Relaxed point defects in SnO5Ba3 (Amm2)

Each is one defect in a periodic cell, named by the atoms that it adds and removes. Nearby atoms may have rearranged, and its site needn't be the most stable one. Unless it was free, the lattice is the bulk crystal's, which may come from another functional.

O in place of one Sn atom (Ba24O41Sn7, charge +1, atomic moments summing to 0.8 μB), loosely relaxed in r2SCAN:
72
Lattice="0 11.6435 0 0 0 -11.6594 -9.3794 5.8217 -5.8297" pbc="T T T"
Sn -9.373 11.641 -17.484
Ba -7.521 5.82 -14.716
Ba -4.699 2.916 -14.565
Ba -4.704 8.682 -14.565
Ba -7.388 11.644 -14.604
O -7.282 8.774 -14.517
O -7.278 14.514 -14.516
O -9.378 7.293 -13.077
O -9.374 10.186 -13.09
O -9.369 13.099 -13.096
O -1.927 11.633 -11.966
O -4.666 2.899 -11.713
Sn -9.366 5.821 -11.666
O -2.066 5.818 -11.691
Ba -7.378 8.704 -11.704
O -4.667 8.826 -11.716
Sn -9.344 11.647 -11.669
O -7.265 11.641 -11.661
Ba -7.382 14.582 -11.701
Ba -1.949 2.927 -11.584
O -7.303 5.821 -11.626
Ba -4.698 5.803 -11.642
Ba -1.936 8.721 -11.593
Ba -4.747 11.636 -11.648
O 0 4.402 -10.182
O 0.001 7.235 -10.182
O -9.326 10.213 -10.203
O -9.318 13.075 -10.193
O -0.039 1.531 -10.144
O -0.032 10.108 -10.146
O -4.696 5.862 -8.875
O -4.692 11.687 -8.947
Ba -1.973 5.823 -8.754
Ba -1.851 11.642 -8.838
Sn 0 2.928 -8.729
O -2.114 2.968 -8.687
Ba -7.39 5.816 -8.735
Ba -4.705 8.712 -8.71
O -2.113 8.676 -8.688
Sn 0 8.715 -8.732
Ba -7.385 11.647 -8.708
Ba -4.704 14.539 -8.708
O -7.399 8.611 -8.606
O -7.39 14.66 -8.615
O -0.001 10.173 -7.25
Ba -1.987 2.895 -5.879
O -4.688 2.975 -5.905
O -6.999 5.829 -5.856
Ba -1.987 8.744 -5.878
O -4.697 8.784 -5.9
O -7.318 11.639 -5.899
Ba -4.552 5.793 -5.807
O -2.04 5.832 -5.79
Ba -7.467 8.638 -5.766
Ba -4.723 11.622 -5.842
O -2.07 11.65 -5.844
Ba -7.473 14.655 -5.77
O -0.014 10.19 -4.352
O -0.014 1.434 -4.327
Ba -2.054 11.628 -3.097
O -4.683 11.696 -3.068
Sn -0.029 2.958 -2.982
O -4.662 5.86 -3.035
Sn -0.034 8.699 -2.966
O -2.047 2.871 -2.879
Ba -1.99 5.825 -2.893
O -2.06 8.754 -2.899
O -0.025 4.287 -1.423
O -0.027 7.327 -1.438
O -0.068 10.378 -1.373
O -0.14 1.16 -1.313
O -0.496 11.65 -0.492

Ba in place of one O atom (Ba25O39Sn8, charge +2), loosely relaxed in r2SCAN:
72
Lattice="0 11.6435 0 0 0 -11.6594 -9.3794 5.8217 -5.8297" pbc="T T T"
O -9.353 16.057 -16.022
Ba -7.561 6.135 -14.869
O -7.129 14.428 -14.707
O -7.371 8.802 -14.635
Ba -7.427 11.61 -14.589
Sn -9.285 14.571 -14.56
Ba -5.756 4.305 -13.178
O -8.903 15.972 -13.16
O -9.346 13.114 -13.071
Ba -2.076 2.94 -11.669
Sn -9.139 5.816 -11.666
O -2.134 11.627 -11.659
Sn -0.086 11.678 -11.687
O -2.155 5.878 -11.603
Sn -0.062 5.851 -11.633
Ba -7.472 8.848 -11.624
Ba -1.953 8.827 -11.603
O -7.372 11.601 -11.582
Ba -4.71 11.63 -11.535
O -4.781 14.437 -11.493
O -4.721 8.855 -11.427
Ba -7.565 14.268 -11.339
Ba -4.536 6.383 -11.096
O -0.116 1.549 -10.277
O -0.068 4.433 -10.189
O -0.023 7.31 -10.17
Sn -0.075 2.981 -8.769
O -4.708 11.678 -8.777
O -2.13 2.985 -8.734
Ba -1.947 5.881 -8.655
O -7.363 8.774 -8.704
Ba -7.499 11.61 -8.68
Ba -1.943 11.656 -8.711
O -7.376 14.499 -8.673
Ba -4.715 14.489 -8.713
Ba -7.478 5.859 -8.632
O -4.721 6.061 -8.632
O -2.003 8.84 -8.636
Ba -4.712 8.87 -8.587
O -0.005 1.5 -7.358
O -0.028 4.39 -7.278
Ba -4.686 11.436 -5.993
O -4.675 14.496 -6.026
Ba -1.91 2.857 -5.916
O -2.127 5.833 -5.852
O -7.379 5.903 -5.878
Ba -7.498 8.792 -5.868
O -1.907 11.555 -5.928
Ba -7.441 14.555 -5.869
Sn -0.079 5.8 -5.801
Ba -4.708 5.852 -5.85
O -4.708 8.757 -5.818
Ba -1.944 8.76 -5.818
O -7.343 11.647 -5.839
O -0.087 4.349 -4.369
O -0.048 1.486 -4.342
O -0.112 7.203 -4.279
O -0.016 10.119 -4.33
Ba -4.529 13.908 -3.601
O -4.67 11.447 -3.207
O -4.779 5.98 -3.047
Ba -4.717 8.757 -2.993
Ba -1.923 11.565 -2.982
O -2.183 2.94 -2.892
Sn -0.088 2.928 -2.901
Ba -2.076 5.814 -2.891
O -2.136 8.743 -2.846
Sn -0.081 8.711 -2.846
O -0.091 1.465 -1.477
O -0.102 4.389 -1.436
O -0.079 7.292 -1.394
O -0.036 10.2 -1.436

Ba in place of one O atom (Ba25O39Sn8, charge +4), loosely relaxed in r2SCAN:
72
Lattice="0 11.6435 0 0 0 -11.6594 -9.3794 5.8217 -5.8297" pbc="T T T"
O -9.334 7.252 -16.015
O -9.325 16.015 -16.041
Ba -7.507 5.842 -14.605
Sn -9.365 8.739 -14.574
O -7.299 8.742 -14.61
Ba -7.49 11.592 -14.621
Sn -9.35 14.561 -14.607
O -7.213 14.573 -14.626
O -9.344 13.115 -13.168
O -9.296 16.039 -13.154
Ba -4.148 4.403 -13.11
O -9.323 7.278 -13.13
O -2.296 5.748 -11.808
Sn -9.347 5.845 -11.675
O -7.201 5.865 -11.693
Ba -7.466 8.827 -11.666
Ba -1.958 8.802 -11.685
O -7.311 11.639 -11.685
Sn -9.365 11.673 -11.705
Ba -7.409 14.553 -11.669
O -4.703 8.89 -11.646
Ba -4.69 11.621 -11.603
O -2.047 11.631 -11.649
Ba -1.842 2.766 -11.524
O -4.646 14.441 -11.546
Ba -4.827 6.52 -10.911
O -0.058 4.377 -10.232
O -0.079 7.271 -10.248
O -9.338 13.136 -10.247
O -9.329 16.052 -10.225
O -7.338 8.739 -8.776
O -2.062 8.761 -8.762
O -4.689 11.648 -8.762
Ba -1.931 11.64 -8.751
Ba -7.423 11.663 -8.774
Sn -9.36 14.591 -8.78
O -2.047 2.889 -8.737
Ba -1.939 5.837 -8.723
Ba -7.489 5.858 -8.696
Ba -4.689 14.497 -8.739
O -7.308 14.563 -8.744
Ba -4.687 8.965 -8.569
O -4.704 5.972 -8.513
O -0.01 4.386 -7.313
Ba -4.685 11.509 -6.072
Ba -4.691 5.916 -6.034
O -4.699 14.406 -6.009
Ba -1.962 2.919 -5.907
Ba -7.428 8.752 -5.853
Ba -1.924 8.772 -5.872
O -2.057 11.639 -5.87
Ba -7.458 14.541 -5.929
Sn -9.363 5.813 -5.843
O -7.297 5.841 -5.847
O -2.063 5.871 -5.848
O -4.69 8.693 -5.84
O -7.341 11.657 -5.85
O -0.083 1.491 -4.377
O -0.056 4.398 -4.378
Ba -4.811 13.8 -3.6
Ba -1.77 5.974 -3.078
O -4.702 11.408 -3.052
O -2.059 8.751 -2.981
Ba -4.691 8.938 -2.978
Sn -0.063 2.94 -2.925
Ba -1.935 11.612 -2.942
O -2.304 3.061 -2.846
O -0.054 1.476 -1.479
O -0.054 4.39 -1.492
O -0.06 7.273 -1.496
O -0.009 10.205 -1.484
Sn -0.059 5.82 -0.038

Ba in place of one O atom (Ba25O39Sn8, charge -2, atomic moments summing to 0.9 μB), loosely relaxed in r2SCAN:
72
Lattice="0 11.6435 0 0 0 -11.6594 -9.3794 5.8217 -5.8297" pbc="T T T"
Ba -7.502 5.825 -14.726
O -7.357 8.803 -14.681
O -4.777 11.511 -14.621
Ba -7.522 11.672 -14.616
Ba -4.759 8.701 -14.549
O -6.451 14.933 -14.17
O -9.363 10.166 -13.132
Ba -4.966 4.684 -12.803
O -2.282 5.588 -11.901
Ba -4.736 11.665 -11.825
O -2.129 11.695 -11.822
Ba -2.028 2.841 -11.67
Sn -9.232 5.764 -11.725
Sn -0.152 5.765 -11.723
Ba -7.404 8.769 -11.698
Ba -1.973 8.896 -11.697
O -7.356 11.635 -11.653
Ba -7.499 14.411 -11.648
O -4.717 9.094 -11.469
O -4.636 14.196 -11.361
Ba -4.281 6.744 -10.731
O -0.06 1.498 -10.275
O -0.346 7.154 -10.339
O -0.167 10.301 -10.3
O -0.101 4.359 -10.238
O -9.372 10.147 -10.208
Sn -0.045 2.925 -8.799
Ba -4.756 2.954 -8.77
O -2.249 8.627 -8.845
Sn -9.374 8.722 -8.762
O -7.286 8.711 -8.768
Sn -0.077 8.716 -8.769
Ba -2.033 11.694 -8.764
O -2.124 2.946 -8.74
Ba -7.41 5.784 -8.714
Ba -7.431 11.67 -8.736
O -7.363 14.459 -8.681
Ba -1.961 5.786 -8.589
Ba -4.746 9.052 -8.466
O -4.746 11.656 -8.527
O -4.711 5.924 -8.417
O -0.051 1.478 -7.403
O -9.37 7.277 -7.335
O -9.314 10.165 -7.317
O -0.446 10.178 -7.309
O -9.371 16.002 -7.317
O -0.154 7.189 -7.181
O -4.781 14.519 -5.97
Ba -1.916 2.818 -5.911
Ba -4.732 11.593 -5.875
Ba -4.736 5.695 -5.83
O -2.127 5.671 -5.793
O -7.357 5.829 -5.844
Sn -0.054 5.759 -5.793
Ba -7.429 8.748 -5.817
Ba -2.03 8.72 -5.795
O -4.745 8.925 -5.826
O -7.396 11.681 -5.798
Ba -7.524 14.522 -5.817
O -2.109 11.745 -5.735
O 0 1.477 -4.359
O -0.057 10.081 -4.355
O -0.064 7.213 -4.337
Ba -4.474 14.011 -3.478
O -4.641 6.105 -3.289
Ba -2.028 5.811 -2.994
Ba -1.918 11.569 -3.016
O -2.076 2.958 -2.869
O -2.133 8.738 -2.882
Sn -0.053 8.686 -2.907
O -0.102 7.247 -1.474
Sn -0.056 0.043 -0.072

Ba in place of one O atom (Ba25O39Sn8, charge +3, atomic moments summing to 0.3 μB), loosely relaxed in r2SCAN:
72
Lattice="0 11.6435 0 0 0 -11.6594 -9.3794 5.8217 -5.8297" pbc="T T T"
O -9.328 16 -16.05
O -9.308 7.242 -16.004
Ba -7.458 5.826 -14.587
Sn -9.348 8.736 -14.563
O -7.293 8.764 -14.595
Ba -7.483 11.6 -14.624
O -7.254 14.534 -14.628
Sn -9.356 14.558 -14.606
O -9.355 13.111 -13.167
Ba -3.921 4.332 -13.075
O -9.331 7.29 -13.114
O -9.306 16.033 -13.147
Sn -9.357 5.846 -11.67
O -2.243 5.784 -11.733
Sn -0.074 5.818 -11.696
Ba -7.473 8.833 -11.653
Ba -1.962 8.803 -11.679
O -7.314 11.639 -11.681
Sn -9.366 11.675 -11.709
Ba -7.391 14.565 -11.679
O -7.251 5.874 -11.647
O -4.709 8.921 -11.571
Ba -4.695 11.641 -11.614
O -2.034 11.631 -11.632
Ba -1.819 2.708 -11.463
O -4.672 14.38 -11.48
Ba -4.852 6.509 -11.015
O -9.338 13.149 -10.259
O -0.045 4.365 -10.228
O -0.076 7.27 -10.246
O -9.346 16.053 -10.22
O -7.355 8.755 -8.766
O -2.063 8.766 -8.759
O -4.695 11.642 -8.762
Ba -7.437 11.661 -8.77
Sn -9.364 14.597 -8.782
O -2.036 2.876 -8.738
Ba -1.953 5.839 -8.735
Ba -7.483 5.863 -8.706
Ba -1.925 11.63 -8.739
Ba -4.694 14.508 -8.748
O -7.313 14.565 -8.746
O -4.709 5.987 -8.591
Ba -4.694 8.957 -8.61
O -0.014 4.386 -7.31
Ba -4.693 11.511 -6.067
Ba -4.695 5.952 -6.028
O -4.708 14.343 -6.04
Ba -1.97 2.918 -5.907
O -7.292 5.831 -5.872
O -2.06 5.879 -5.867
O -4.696 8.717 -5.865
Ba -7.427 8.756 -5.857
Ba -1.929 8.78 -5.881
O -7.357 11.646 -5.864
O -2.062 11.639 -5.873
Ba -7.465 14.533 -5.937
Sn -9.345 5.802 -5.84
O -0.084 1.492 -4.374
O -0.062 4.402 -4.38
Ba -4.842 13.896 -3.61
Ba -1.806 6.016 -3.12
O -4.707 11.479 -3.068
O -2.058 8.766 -2.984
Ba -4.695 8.927 -2.99
Sn -0.076 2.939 -2.921
O -2.253 2.982 -2.883
Ba -1.952 11.625 -2.939
O -0.044 1.473 -1.464
O -0.099 4.382 -1.484
O -0.062 7.278 -1.499
O -0.014 10.203 -1.483

Ba in place of one O atom (Ba25O39Sn8, charge +1, atomic moments summing to 0.6 μB), loosely relaxed in r2SCAN:
72
Lattice="0 11.6435 0 0 0 -11.6594 -9.3794 5.8217 -5.8297" pbc="T T T"
O -9.343 16.037 -16.026
Ba -7.547 6.054 -14.763
O -7.118 14.465 -14.673
O -7.366 8.782 -14.636
Ba -7.419 11.604 -14.573
Sn -9.289 14.564 -14.566
Ba -5.412 4.283 -13.201
O -9.091 15.973 -13.157
O -9.335 13.109 -13.092
Sn -0.071 11.672 -11.669
Ba -2.059 2.933 -11.642
Sn -9.209 5.844 -11.639
O -2.116 5.837 -11.647
Sn -0.036 5.845 -11.639
Ba -7.487 8.824 -11.624
Ba -1.952 8.815 -11.608
O -7.366 11.62 -11.58
Ba -4.716 11.62 -11.569
O -2.121 11.604 -11.639
O -4.743 8.891 -11.507
O -4.733 14.326 -11.422
Ba -7.551 14.373 -11.424
Ba -4.505 6.439 -11.05
O -0.092 1.517 -10.247
O -0.041 4.424 -10.194
O -0.008 7.303 -10.178
O -2.13 3.01 -8.753
Sn -0.068 2.976 -8.773
Ba -7.493 5.861 -8.652
Ba -1.949 5.878 -8.666
O -7.386 8.733 -8.745
O -2.029 8.79 -8.687
Ba -7.475 11.619 -8.707
O -4.707 11.611 -8.725
Ba -1.945 11.64 -8.705
O -7.369 14.502 -8.698
Ba -4.726 14.525 -8.723
O -4.745 5.99 -8.603
Ba -4.727 8.862 -8.604
O -0.05 1.524 -7.362
O -0.015 4.394 -7.278
O -4.694 2.935 -6.051
Ba -4.683 11.419 -6.011
Ba -1.937 2.901 -5.931
Ba -4.714 5.844 -5.864
O -7.373 5.906 -5.856
O -2.113 5.851 -5.875
Ba -7.476 8.766 -5.858
O -4.707 8.794 -5.879
O -2 11.576 -5.908
Ba -7.432 14.57 -5.875
Sn -0.063 5.815 -5.806
Ba -1.945 8.766 -5.836
O -7.322 11.659 -5.825
O -0.104 4.37 -4.359
O -0.207 1.526 -4.302
O -0.087 7.234 -4.313
O -0.062 10.117 -4.306
Ba -4.542 13.839 -3.675
O -4.729 6.044 -3.16
O -4.691 11.42 -3.096
Sn -0.127 2.944 -2.883
Ba -2.059 5.841 -2.901
Ba -4.727 8.744 -2.947
Sn -0.072 8.708 -2.852
Ba -1.949 11.55 -2.935
O -2.256 3.011 -2.819
O -2.134 8.722 -2.819
O -0.108 1.473 -1.454
O -0.042 4.389 -1.436
O -0.046 7.287 -1.403
O -0.022 10.198 -1.43

Ba in place of one Sn atom (Ba25O40Sn7, charge -2), relaxed in r2SCAN:
72
Lattice="0 11.6435 0 0 0 -11.6594 -9.3794 5.8217 -5.8297" pbc="T T T"
O -4.783 5.812 -14.572
O -7.312 8.755 -14.552
O -4.732 11.688 -14.59
Ba -7.419 11.631 -14.546
O -7.308 14.505 -14.533
Ba -4.7 14.393 -14.408
Ba -7.446 5.811 -14.345
O -9.357 13.076 -13.095
O -4.72 8.686 -11.848
O -7.329 5.797 -11.7
O -2.103 5.795 -11.699
Sn -0.062 5.8 -11.655
Ba -4.651 5.892 -11.736
O -2.33 11.621 -11.677
O -4.731 14.462 -11.72
Ba -1.948 2.738 -11.644
Ba -7.396 8.748 -11.648
Ba -1.968 8.864 -11.634
O -7.373 11.63 -11.645
Ba -7.416 14.517 -11.646
Ba -4.764 11.537 -11.513
O -0.025 4.383 -10.182
O -0.033 7.22 -10.174
O -9.363 7.285 -10.225
O -0.038 10.05 -10.067
O -0.108 1.532 -10.043
O -4.634 5.733 -9.153
Ba -7.345 5.806 -8.923
O -7.308 8.871 -8.888
Ba -1.973 11.607 -8.864
Ba -4.696 2.918 -8.8
Ba -2.019 5.791 -8.782
Ba -7.396 11.633 -8.759
O -7.308 14.502 -8.8
Sn -0.029 2.943 -8.691
Sn -0.049 8.67 -8.685
O -4.717 11.818 -8.74
O -2.12 2.984 -8.631
O -2.156 8.637 -8.643
Ba -4.804 8.347 -8.358
O 0 4.365 -7.256
O -9.366 10.212 -7.301
O 0 1.469 -7.229
O -0.031 10.159 -7.235
O -6.342 6.65 -6.662
O -2.098 5.871 -5.896
O -4.784 14.558 -5.866
Ba -1.995 2.86 -5.826
Ba -8.641 5.844 -5.837
Sn -0.047 5.819 -5.832
Ba -2.015 8.766 -5.801
Ba -7.343 8.913 -5.817
Sn -0.057 11.636 -5.809
O -7.333 11.679 -5.814
Ba -4.651 11.722 -5.845
O -2.099 11.678 -5.819
Ba -7.448 14.327 -5.821
O -4.632 9.129 -5.741
Ba -4.564 5.528 -5.532
O -0.1 4.389 -4.398
O -0.031 7.241 -4.376
O -0.027 10.164 -4.393
O -2.135 2.997 -3.002
Sn -0.022 2.961 -2.967
O -2.114 8.642 -2.967
Sn -0.023 8.675 -2.952
Ba -1.996 5.815 -2.867
Ba -4.695 8.81 -2.928
Ba -1.94 11.625 -2.747
O -0.112 1.582 -1.581
O -0.003 7.222 -1.47
O -0.041 10.033 -1.543

Ba in place of one Sn atom (Ba25O40Sn7, charge -1, atomic moments summing to 0.9 μB), loosely relaxed in r2SCAN:
72
Lattice="0 11.6435 0 0 0 -11.6594 -9.3794 5.8217 -5.8297" pbc="T T T"
O -4.772 5.814 -14.565
O -7.32 8.74 -14.562
Ba -7.417 11.627 -14.557
O -4.713 11.676 -14.553
O -7.311 14.524 -14.55
Ba -7.441 5.812 -14.356
Ba -4.702 14.4 -14.411
O -9.363 10.188 -13.085
O -9.337 13.074 -13.093
O -4.707 8.726 -11.827
O -7.326 5.797 -11.702
O -2.1 5.802 -11.69
Sn -0.054 5.804 -11.652
Ba -4.657 5.89 -11.725
O -2.325 11.635 -11.671
O -4.714 14.436 -11.708
Ba -1.946 2.831 -11.643
Ba -7.4 8.733 -11.647
Ba -1.964 8.783 -11.632
O -7.325 11.62 -11.645
Ba -7.415 14.529 -11.642
Ba -4.781 11.551 -11.535
O -0.023 4.387 -10.18
O -0.031 7.224 -10.174
O -9.371 7.28 -10.224
O -9.377 13.062 -10.207
O -0.151 1.531 -10.056
O -0.09 10.061 -10.076
O -4.646 5.775 -9.129
Ba -7.342 5.811 -8.928
O -7.323 8.853 -8.868
Ba -2.015 5.796 -8.762
Ba -1.972 11.608 -8.791
O -4.71 11.792 -8.785
O -7.316 14.521 -8.775
Ba -4.7 14.554 -8.794
Sn -0.033 2.941 -8.696
Sn -0.045 8.674 -8.689
Ba -7.401 11.63 -8.746
O -2.123 2.993 -8.626
O -2.15 8.633 -8.643
Ba -4.791 8.406 -8.415
O -9.376 10.21 -7.295
O -0.007 1.464 -7.235
O -0.03 10.157 -7.236
O -6.376 6.611 -6.616
O -2.079 5.868 -5.886
O -4.774 14.545 -5.863
Ba -1.984 2.868 -5.827
Ba -8.641 5.84 -5.838
Sn -0.023 5.818 -5.83
Ba -2.01 8.744 -5.806
Ba -7.342 8.918 -5.822
O -4.644 9.107 -5.782
Sn -0.05 11.633 -5.813
O -7.329 11.683 -5.816
Ba -4.657 11.715 -5.836
O -2.097 11.67 -5.819
Ba -7.444 14.337 -5.824
Ba -4.544 5.514 -5.52
O -0.075 4.388 -4.398
O -0.026 10.163 -4.396
O -2.138 3.001 -3.009
Sn -0.03 2.956 -2.963
O -2.12 8.629 -2.985
Sn -0.029 8.679 -2.951
Ba -1.985 5.816 -2.877
Ba -4.701 8.794 -2.924
Ba -1.936 11.624 -2.842
O -0.15 1.57 -1.573
O -0.01 7.227 -1.467
O -0.104 10.043 -1.54

Sn in place of one O atom (Ba24O39Sn9, charge +2, atomic moments summing to 1.1 μB), loosely relaxed in r2SCAN:
72
Lattice="0 11.6435 0 0 0 -11.6594 -9.3794 5.8217 -5.8297" pbc="T T T"
Ba -7.718 5.863 -14.63
O -7.361 8.694 -14.608
Ba -7.467 11.581 -14.587
O -7.313 14.526 -14.63
O -4.692 11.372 -14.433
Sn -4.692 5.232 -13.989
O -9.342 13.105 -13.128
O -4.692 3.777 -12.537
Ba -2.05 3.025 -11.788
Ba -7.333 14.668 -11.787
Ba -7.434 8.694 -11.704
Ba -1.949 8.693 -11.702
O -7.249 11.649 -11.711
Sn -9.312 11.658 -11.68
O -2.136 11.651 -11.71
Sn -0.073 11.658 -11.68
O -7.311 5.862 -11.636
O -2.07 5.866 -11.641
Ba -4.692 11.34 -11.649
O -4.692 8.778 -11.425
Ba -4.694 6.136 -11.027
O -0.123 1.483 -10.24
O -0.041 4.366 -10.22
O -0.002 7.281 -10.216
O -9.29 10.185 -10.223
O -0.095 10.185 -10.223
O -9.26 13.127 -10.24
O -9.343 16.01 -10.218
Sn -0.072 2.922 -8.769
O -2.135 2.951 -8.76
Sn -9.367 8.718 -8.762
Sn -0.016 8.718 -8.762
Ba -7.371 11.649 -8.764
Ba -2.012 11.649 -8.763
Sn -9.312 14.566 -8.769
O -7.248 14.593 -8.762
Ba -7.467 5.822 -8.691
Ba -1.916 5.822 -8.692
O -7.294 8.695 -8.726
O -2.089 8.696 -8.726
O -4.692 11.561 -8.663
Ba -4.692 8.859 -8.623
O -4.692 5.677 -8.487
Ba -4.692 14.525 -8.45
O -0.092 1.464 -7.296
O -0.002 4.374 -7.305
O -0.002 10.187 -7.295
O -9.289 13.108 -7.296
Ba -4.691 11.507 -5.97
Ba -4.692 5.912 -5.933
O -4.691 14.321 -5.887
Ba -1.948 2.942 -5.803
O -7.362 5.842 -5.801
O -2.023 5.844 -5.802
Ba -7.473 8.714 -5.823
Ba -1.911 8.714 -5.823
O -7.294 11.614 -5.804
O -2.089 11.614 -5.803
Sn -9.367 11.651 -5.826
Sn -0.015 11.65 -5.825
Ba -7.436 14.585 -5.802
O -4.692 8.645 -5.747
O -0.002 1.461 -4.388
Ba -4.69 13.908 -3.249
O -2.071 2.879 -2.969
Ba -1.665 5.866 -2.968
Ba -4.692 8.819 -3.024
O -2.023 8.694 -2.946
Ba -1.917 11.58 -2.927
O -0.041 1.461 -1.469
O -0.001 4.365 -1.467
O -0.003 10.197 -1.476

Sn in place of one O atom (Ba24O39Sn9, charge +4), loosely relaxed in r2SCAN:
72
Lattice="0 11.6435 0 0 0 -11.6594 -9.3794 5.8217 -5.8297" pbc="T T T"
O -9.194 13.18 -15.981
O -9.335 16.012 -16
Ba -7.574 5.927 -14.694
O -7.333 8.734 -14.596
Ba -7.43 11.615 -14.564
O -4.687 11.433 -14.533
O -6.671 14.894 -14.239
Sn -5.303 4.388 -13.139
O -9.336 7.234 -13.134
O -9.348 13.145 -13.149
O -6.698 5.493 -12.018
O -4.761 3.014 -11.745
Ba -1.998 2.97 -11.725
Ba -7.404 8.783 -11.697
Ba -1.946 8.813 -11.695
O -7.35 11.635 -11.667
Ba -4.715 11.637 -11.664
O -2.072 11.64 -11.664
O -2.044 5.914 -11.587
O -4.693 8.951 -11.607
Ba -7.526 14.451 -11.571
Ba -4.473 6.458 -11
O -0.049 1.494 -10.252
O -9.208 7.217 -10.294
O -9.345 16.028 -10.26
O -0.011 4.405 -10.208
Sn -0.015 2.934 -8.782
Sn -9.368 8.713 -8.788
O -7.312 8.744 -8.763
O -2.189 8.712 -8.788
O -4.717 11.629 -8.752
Ba -7.461 11.66 -8.772
Ba -2.032 11.729 -8.837
O -7.348 14.552 -8.751
Ba -4.712 14.551 -8.753
O -2.071 2.91 -8.75
Ba -7.429 5.808 -8.731
Ba -1.918 5.805 -8.7
Sn -0.179 8.76 -8.743
Ba -4.751 8.959 -8.654
O -4.695 5.78 -8.542
O -0.003 4.375 -7.307
O -0.016 10.2 -7.317
Ba -4.742 11.549 -6.092
O -4.688 14.465 -6.057
Ba -4.713 5.873 -6.037
Ba -1.945 2.935 -5.926
O -2.089 5.828 -5.851
Ba -7.444 8.75 -5.859
Sn -0.166 11.627 -5.872
Ba -7.402 14.583 -5.906
O -7.334 5.831 -5.845
Sn -0.028 5.813 -5.829
O -4.714 8.694 -5.818
Ba -2.041 8.683 -5.788
Sn -9.363 11.678 -5.821
O -7.307 11.654 -5.848
O -2.179 11.669 -5.821
O -0.034 4.352 -4.392
O -0.075 7.247 -4.354
Ba -4.474 13.882 -3.566
O -2.055 2.845 -3.007
Ba -4.71 8.922 -2.974
Ba -1.92 5.774 -2.875
O -2.086 8.748 -2.932
Sn -0.025 8.72 -2.919
Ba -1.911 11.588 -2.907
O -0.015 1.451 -1.507
O -0.06 4.383 -1.484
O -0.031 7.287 -1.453
O -0.004 10.198 -1.479
Sn -0.016 0.026 -0.035

Sn in place of one O atom (Ba24O39Sn9, charge +6), loosely relaxed in r2SCAN:
72
Lattice="0 11.6435 0 0 0 -11.6594 -9.3794 5.8217 -5.8297" pbc="T T T"
O -9.245 13.14 -15.984
O -9.336 16.095 -15.892
Ba -7.473 6.21 -14.993
O -7.403 8.8 -14.606
Ba -7.446 11.554 -14.583
O -7.261 14.902 -14.251
O -4.903 5.508 -14.241
O -9.324 7.101 -13.226
Sn -6.003 4.349 -13.131
O -9.326 13.25 -13.027
O -4.905 3.177 -12.033
O -7.258 5.446 -12.012
Ba -2.081 2.958 -11.735
Sn -0.056 5.826 -11.653
Ba -7.45 8.799 -11.678
Ba -1.971 8.797 -11.654
O -7.401 11.552 -11.654
O -2.138 11.61 -11.688
Sn -0.095 11.671 -11.716
O -2.122 5.924 -11.556
Ba -4.734 11.483 -11.604
O -4.711 8.851 -11.513
Ba -7.477 14.142 -11.259
Ba -4.549 6.322 -11.181
O -9.335 15.901 -10.368
O -0.128 1.55 -10.316
O -9.25 7.207 -10.269
O -0.097 4.413 -10.198
O -4.779 11.753 -8.874
Sn -0.094 2.946 -8.79
Sn -0.012 8.715 -8.764
Ba -2.084 11.713 -8.843
O -2.137 2.911 -8.724
Ba -7.445 5.804 -8.681
Ba -1.968 5.826 -8.691
O -7.365 8.745 -8.735
Ba -7.518 11.562 -8.683
O -7.403 14.524 -8.674
O -4.708 6.004 -8.639
Ba -4.747 8.854 -8.612
O -2.004 8.908 -8.566
Ba -4.737 14.482 -8.594
O -0.064 4.358 -7.299
Ba -4.735 5.847 -6.007
O -2.009 11.443 -6.037
Ba -4.748 11.47 -5.965
O -4.705 14.444 -5.975
Ba -1.965 2.888 -5.916
O -7.402 5.833 -5.923
O -2.136 5.805 -5.871
Ba -7.521 8.79 -5.912
O -7.365 11.611 -5.865
Ba -7.446 14.552 -5.917
Sn -0.093 5.768 -5.806
Ba -2.078 8.637 -5.757
Sn -0.019 11.637 -5.832
O -4.776 8.646 -5.748
O -0.098 4.294 -4.402
O -0.124 7.159 -4.273
Ba -4.543 14.036 -3.436
O -4.706 11.498 -3.137
O -2.122 2.789 -3.041
Ba -4.735 8.873 -2.984
Sn -0.056 2.883 -2.946
Ba -2.078 5.748 -2.866
O -2.137 8.749 -2.914
Sn -0.095 8.686 -2.876
Ba -1.968 11.558 -2.942
O -0.097 1.43 -1.53
O -0.181 4.354 -1.47
O -0.064 10.179 -1.467
O -0.1 7.282 -1.405
